Relaxed structures from a DFT study of these cases:
- bis(cyclopentadienyl)dihydridomolybdenum adsorbed on Cu2O(100) with 5.6 bridging OH per nm² (a model of copper's native oxide)
- the reaction MoCp2H2 → MoH(C5H5)2* + H* (MoCp2H2 = bis(cyclopentadienyl)dihydridomolybdenum) on Cu2O(100) with 5.6 bridging OH per nm² (a model of copper's native oxide)
- the reaction O-H* + MoCp2H2 → O-MoH2(C5H5)* + CpH (with that O pulled off the surface; MoCp2H2 = bis(cyclopentadienyl)dihydridomolybdenum) on Cu2O(100) with 5.6 bridging OH per nm² (a model of copper's native oxide)
- the reaction O-H* + MoCp2H2 → O-MoH(C5H5)2* + H2 (MoCp2H2 = bis(cyclopentadienyl)dihydridomolybdenum) on Cu2O(100) with 5.6 bridging OH per nm² (a model of copper's native oxide)

They can include metastable forms and reference structures, such as a clean host or a free molecule. Learned potentials proposed many of the starting structures, and made any amorphous part.

A slab (Cu64H16O40), relaxed in r2SCAN+rVV10 with the first 56 atoms held:
120
Lattice="11.9648 0 0 0 11.9648 0 0 0 30" pbc="T T F"
H 2.984 0.804 6.008
H 8.967 0.816 6.012
H 5.975 3.802 6.002
H 11.955 3.81 6.005
H 2.991 6.791 6.003
H 8.97 6.787 6
H -0.001 9.783 6.015
H 5.982 9.79 6.003
O 5.976 2.989 6.521
O 11.957 2.994 6.521
O 2.989 5.976 6.522
O 8.971 5.975 6.521
O 5.98 8.975 6.521
O 11.962 8.967 6.53
O 2.984 11.954 6.526
O 8.966 11.963 6.525
Cu 1.565 0.014 7.71
Cu 4.402 0.014 7.711
Cu 7.549 0.019 7.712
Cu 10.384 0.017 7.71
Cu 1.411 3.013 7.706
Cu 4.558 3.011 7.706
Cu 7.394 3.013 7.707
Cu 10.54 3.014 7.707
Cu 1.57 6.001 7.706
Cu 4.406 5.999 7.708
Cu 7.552 5.999 7.706
Cu 10.388 6.001 7.708
Cu 1.416 8.988 7.714
Cu 4.563 8.997 7.706
Cu 7.397 8.995 7.708
Cu 10.542 8.988 7.713
O 5.975 0.001 8.656
O 2.984 2.988 8.651
O 8.967 2.99 8.653
O 5.98 5.982 8.652
O 11.962 5.983 8.652
O 2.992 8.972 8.655
O 8.968 8.971 8.656
O 11.957 11.963 8.655
Cu 2.983 1.487 9.714
Cu 5.978 1.505 9.71
Cu 8.969 1.488 9.714
Cu 11.958 1.503 9.708
Cu 2.985 4.491 9.708
Cu 5.98 4.481 9.716
Cu 8.97 4.493 9.71
Cu 11.96 4.482 9.714
Cu 2.989 7.469 9.715
Cu 5.978 7.486 9.708
Cu 8.969 7.469 9.718
Cu 11.961 7.485 9.71
Cu 2.986 10.476 9.71
Cu 5.977 10.464 9.718
Cu 8.969 10.476 9.71
Cu 11.958 10.46 9.715
O 0.001 2.99 10.788
O 5.98 2.99 10.791
O 2.991 5.977 10.788
O 8.966 5.978 10.792
O 5.983 8.971 10.79
O 11.957 8.97 10.793
O 2.982 11.962 10.791
O 8.967 11.962 10.791
Cu 1.494 2.98 11.863
Cu 4.492 2.979 11.869
Cu 7.474 2.986 11.862
Cu 10.476 2.987 11.864
Cu 1.5 5.977 11.862
Cu 4.483 5.973 11.862
Cu 7.478 5.972 11.87
Cu 10.464 5.976 11.861
Cu 1.488 8.97 11.863
Cu 4.492 8.971 11.865
Cu 7.473 8.964 11.867
Cu 10.47 8.964 11.874
Cu 1.494 11.954 11.869
Cu 4.475 11.958 11.864
Cu 7.477 11.96 11.868
Cu 10.459 11.955 11.864
O 2.993 2.97 12.929
O 8.975 2.985 12.924
O 0.001 5.979 12.923
O 5.979 5.97 12.931
O 2.99 8.977 12.924
O 8.969 8.961 12.936
O 11.958 11.946 12.93
O 5.976 11.958 12.927
Cu 2.983 1.399 13.879
Cu 8.989 1.412 13.871
Cu 0.007 1.559 13.869
Cu 6.006 1.564 13.877
Cu 0.013 4.403 13.866
Cu 6.003 4.397 13.877
Cu 2.989 4.552 13.862
Cu 9.01 4.555 13.876
Cu 2.986 7.396 13.86
Cu 9.01 7.389 13.882
Cu 0.01 7.548 13.877
Cu 5.979 7.546 13.872
Cu 0.006 10.375 13.88
Cu 5.98 10.385 13.873
Cu 2.984 10.546 13.878
Cu 8.986 10.536 13.876
O 11.943 2.982 15.049
O 2.958 5.974 15.042
O 5.981 2.98 15.063
O 8.996 5.97 15.065
O 5.938 8.965 15.056
O 11.937 8.961 15.07
O 2.937 11.954 15.074
O 8.956 11.959 15.057
H 0.784 2.98 15.581
H 6.793 2.982 15.586
H 3.772 5.976 15.561
H 9.813 5.969 15.58
H 0.779 8.962 15.6
H 6.74 8.965 15.593
H 3.743 11.953 15.606
H 9.763 11.958 15.586

A slab (C10Cu64H28MoO40), relaxed in r2SCAN+rVV10 with the first 56 atoms held:
143
Lattice="11.9648 0 0 0 11.9648 0 0 0 30" pbc="T T F"
H 2.984 0.804 6.008
H 8.967 0.816 6.012
H 5.975 3.802 6.002
H 11.955 3.81 6.005
H 2.991 6.791 6.003
H 8.97 6.787 6
H -0.001 9.783 6.015
H 5.982 9.79 6.003
O 5.976 2.989 6.521
O 11.957 2.994 6.521
O 2.989 5.976 6.522
O 8.971 5.975 6.521
O 5.98 8.975 6.521
O 11.962 8.967 6.53
O 2.984 11.954 6.526
O 8.966 11.963 6.525
Cu 1.565 0.014 7.71
Cu 4.402 0.014 7.711
Cu 7.549 0.019 7.712
Cu 10.384 0.017 7.71
Cu 1.411 3.013 7.706
Cu 4.558 3.011 7.706
Cu 7.394 3.013 7.707
Cu 10.54 3.014 7.707
Cu 1.57 6.001 7.706
Cu 4.406 5.999 7.708
Cu 7.552 5.999 7.706
Cu 10.388 6.001 7.708
Cu 1.416 8.988 7.714
Cu 4.563 8.997 7.706
Cu 7.397 8.995 7.708
Cu 10.542 8.988 7.713
O 5.975 0.001 8.656
O 2.984 2.988 8.651
O 8.967 2.99 8.653
O 5.98 5.982 8.652
O 11.962 5.983 8.652
O 2.992 8.972 8.655
O 8.968 8.971 8.656
O 11.957 11.963 8.655
Cu 2.983 1.487 9.714
Cu 5.978 1.505 9.71
Cu 8.969 1.488 9.714
Cu 11.958 1.503 9.708
Cu 2.985 4.491 9.708
Cu 5.98 4.481 9.716
Cu 8.97 4.493 9.71
Cu 11.96 4.482 9.714
Cu 2.989 7.469 9.715
Cu 5.978 7.486 9.708
Cu 8.969 7.469 9.718
Cu 11.961 7.485 9.71
Cu 2.986 10.476 9.71
Cu 5.977 10.464 9.718
Cu 8.969 10.476 9.71
Cu 11.958 10.46 9.715
O 0.029 2.987 10.792
O 5.965 2.99 10.796
O 2.966 5.976 10.783
O 8.907 5.978 10.78
O 0.044 8.972 10.799
O 5.992 8.972 10.79
O 2.955 11.962 10.789
O 9.012 11.962 10.789
Cu 4.471 0 11.83
Cu 7.508 0.01 11.84
Cu 1.43 6.002 11.816
Cu 10.396 5.977 11.842
Cu 1.523 2.993 11.874
Cu 4.483 3.011 11.89
Cu 7.473 2.98 11.854
Cu 10.498 2.976 11.861
Cu 4.439 5.979 11.897
Cu 7.436 5.959 11.876
Cu 1.564 8.898 11.854
Cu 4.504 8.898 11.867
Cu 7.491 8.969 11.855
Cu 10.517 8.962 11.874
Cu 1.487 11.926 11.899
Cu 10.491 11.925 11.882
O 5.989 0.031 12.87
O 8.985 2.969 12.907
O 11.884 5.967 12.895
O 8.998 8.962 12.913
O 3.001 3.038 12.978
O 5.953 5.949 12.954
O 3.039 8.799 12.953
O 11.963 11.896 12.985
Cu 2.844 4.775 13.67
Cu 3.049 1.415 13.83
Cu 0.034 4.395 13.844
Cu 5.993 10.417 13.801
Cu 3.067 10.457 13.777
Cu 9.012 1.398 13.856
Cu 0.078 1.535 13.876
Cu 6.02 1.577 13.86
Cu 6.03 4.381 13.9
Cu 8.985 4.546 13.852
Cu 8.982 7.39 13.862
Cu 0.148 7.505 13.871
Cu 6.029 7.541 13.854
Cu 0.244 10.317 13.896
Cu 8.996 10.531 13.863
Cu 2.881 7.167 13.983
H 2.626 5.845 14.775
O 0.124 2.978 15.035
O 8.986 5.966 15.046
O 0.446 8.89 15.05
O 5.925 8.999 14.994
O 3.112 11.91 14.954
O 6.018 2.963 15.085
O 9.006 11.948 15.051
H 1.385 8.811 15.32
H 3.972 11.911 15.395
H 0.993 2.991 15.458
H 9.827 5.962 15.52
H 4.047 8.801 15.521
H 9.842 11.945 15.534
H 6.846 2.954 15.582
H 6.659 9.034 15.618
O 3.206 8.389 15.779
H 4.503 6.052 16.002
H 1.851 10.564 16.589
C 4.311 6.175 17.057
H 2.228 5.403 17.248
H 4.723 9.043 17.645
C 1.97 10.125 17.567
C 3.08 5.888 17.698
H 0.309 8.648 17.662
H 6.201 7.09 17.758
Mo 3.307 8.173 17.868
C 5.198 6.761 17.977
C 1.195 9.069 18.109
H 3.77 11.197 18.29
C 3.017 10.443 18.451
C 3.233 6.291 19.069
C 4.539 6.851 19.238
C 1.776 8.752 19.385
C 2.917 9.59 19.59
H 2.511 6.133 19.852
H 1.377 8.049 20.096
H 4.975 7.211 20.155
H 3.545 9.627 20.465

A slab (C10Cu64H28MoO40), relaxed in r2SCAN+rVV10 with the first 56 atoms held:
143
Lattice="11.9648 0 0 0 11.9648 0 0 0 30" pbc="T T F"
H 2.984 0.804 6.008
H 8.967 0.816 6.012
H 5.975 3.802 6.002
H 11.955 3.81 6.005
H 2.991 6.791 6.003
H 8.97 6.787 6
H 5.982 9.79 6.003
H 11.963 9.783 6.015
O 5.976 2.989 6.521
O 11.957 2.994 6.521
O 2.989 5.976 6.522
O 8.971 5.975 6.521
O 5.98 8.975 6.521
O 11.962 8.967 6.53
O 2.984 11.954 6.526
O 8.966 11.963 6.525
Cu 1.565 0.014 7.71
Cu 4.402 0.014 7.711
Cu 7.549 0.019 7.712
Cu 10.384 0.017 7.71
Cu 1.411 3.013 7.706
Cu 4.558 3.011 7.706
Cu 7.394 3.013 7.707
Cu 10.54 3.014 7.707
Cu 1.57 6.001 7.707
Cu 4.406 5.999 7.709
Cu 7.552 5.999 7.706
Cu 10.388 6.001 7.708
Cu 1.416 8.988 7.714
Cu 4.563 8.997 7.707
Cu 7.397 8.995 7.708
Cu 10.542 8.988 7.713
O 5.975 0.001 8.656
O 2.984 2.989 8.651
O 8.967 2.991 8.653
O 5.98 5.982 8.652
O 11.962 5.983 8.652
O 2.992 8.972 8.655
O 8.968 8.971 8.656
O 11.957 11.963 8.655
Cu 2.983 1.487 9.713
Cu 5.978 1.505 9.71
Cu 8.969 1.488 9.714
Cu 11.959 1.503 9.708
Cu 2.985 4.491 9.708
Cu 5.98 4.481 9.716
Cu 8.97 4.493 9.71
Cu 11.96 4.482 9.714
Cu 2.989 7.469 9.715
Cu 5.978 7.486 9.708
Cu 8.969 7.469 9.718
Cu 11.961 7.485 9.71
Cu 2.986 10.476 9.71
Cu 5.977 10.463 9.717
Cu 8.969 10.476 9.71
Cu 11.958 10.46 9.715
O 9.025 0 10.796
O 6.026 2.993 10.793
O 11.915 2.985 10.782
O 3.002 5.975 10.79
O 9.005 5.979 10.794
O 0.008 8.972 10.786
O 6.009 8.969 10.781
O 2.863 11.962 10.791
Cu 4.412 0.01 11.781
Cu 7.468 0.025 11.781
Cu 1.462 2.988 11.82
Cu 4.502 3.005 11.823
Cu 10.52 6.012 11.846
Cu 4.508 8.951 11.833
Cu 7.508 8.966 11.842
Cu 7.508 3.023 11.891
Cu 10.459 2.989 11.901
Cu 1.505 6.005 11.861
Cu 4.496 5.973 11.87
Cu 7.525 5.987 11.885
Cu 1.505 8.933 11.864
Cu 1.41 11.897 11.938
Cu 10.559 8.985 11.976
Cu 10.461 11.896 11.955
O 5.938 0.03 12.805
O 2.978 3.013 12.853
O 6.01 5.977 12.926
O 0.029 6.063 12.941
O 3.03 8.923 12.91
O 8.983 9.032 12.932
O 8.988 3.029 12.996
O 11.917 11.792 13.076
Cu 3.062 1.44 13.795
Cu 5.917 1.601 13.78
Cu 0.058 4.428 13.796
Cu 2.91 4.564 13.837
Cu 2.988 7.316 13.824
Cu 9.144 7.423 13.818
Cu 5.911 10.41 13.763
Cu 3.131 10.54 13.798
Cu 8.61 10.633 13.781
Cu 0.079 1.473 13.871
Cu 8.714 1.462 13.905
Cu 5.929 4.41 13.871
Cu 9.21 4.601 13.923
Cu 5.931 7.552 13.86
Cu 11.961 7.757 13.889
Cu 0.352 10.141 13.939
H 0.984 8.824 14.704
O 0.1 2.971 14.949
O 3.233 0.021 14.973
O 8.281 0.04 14.997
O 5.835 2.977 15.032
O 9.352 6.055 15.04
O 5.826 9.009 14.992
O 2.832 5.939 15.088
H 4.132 0.061 15.327
H 9.769 9.226 15.267
H 10.258 6.159 15.399
H 0.923 2.988 15.454
H 6.632 2.952 15.576
H 3.642 5.903 15.614
H 6.598 9.038 15.572
H 0.669 10.451 15.64
H 0.774 6.444 15.809
H 8.869 11.896 15.755
O 11.924 6.961 15.88
H 3.4 8.553 16.099
C 10.168 9.396 16.257
H 10.783 11.551 16.264
Mo 0.362 8.953 16.466
C 10.625 10.636 16.825
C 2.672 8.755 16.873
H 2.546 10.983 16.855
H 9.792 7.479 17.305
C 2.227 10.046 17.286
C 10.079 8.519 17.373
H 2.091 6.738 17.604
C 2.013 7.811 17.694
C 10.364 10.596 18.259
C 1.336 9.881 18.383
C 1.196 8.499 18.634
C 10.047 9.314 18.588
H 0.849 10.673 18.925
H 10.525 11.421 18.939
H 0.579 8.047 19.393
H 9.902 8.917 19.583
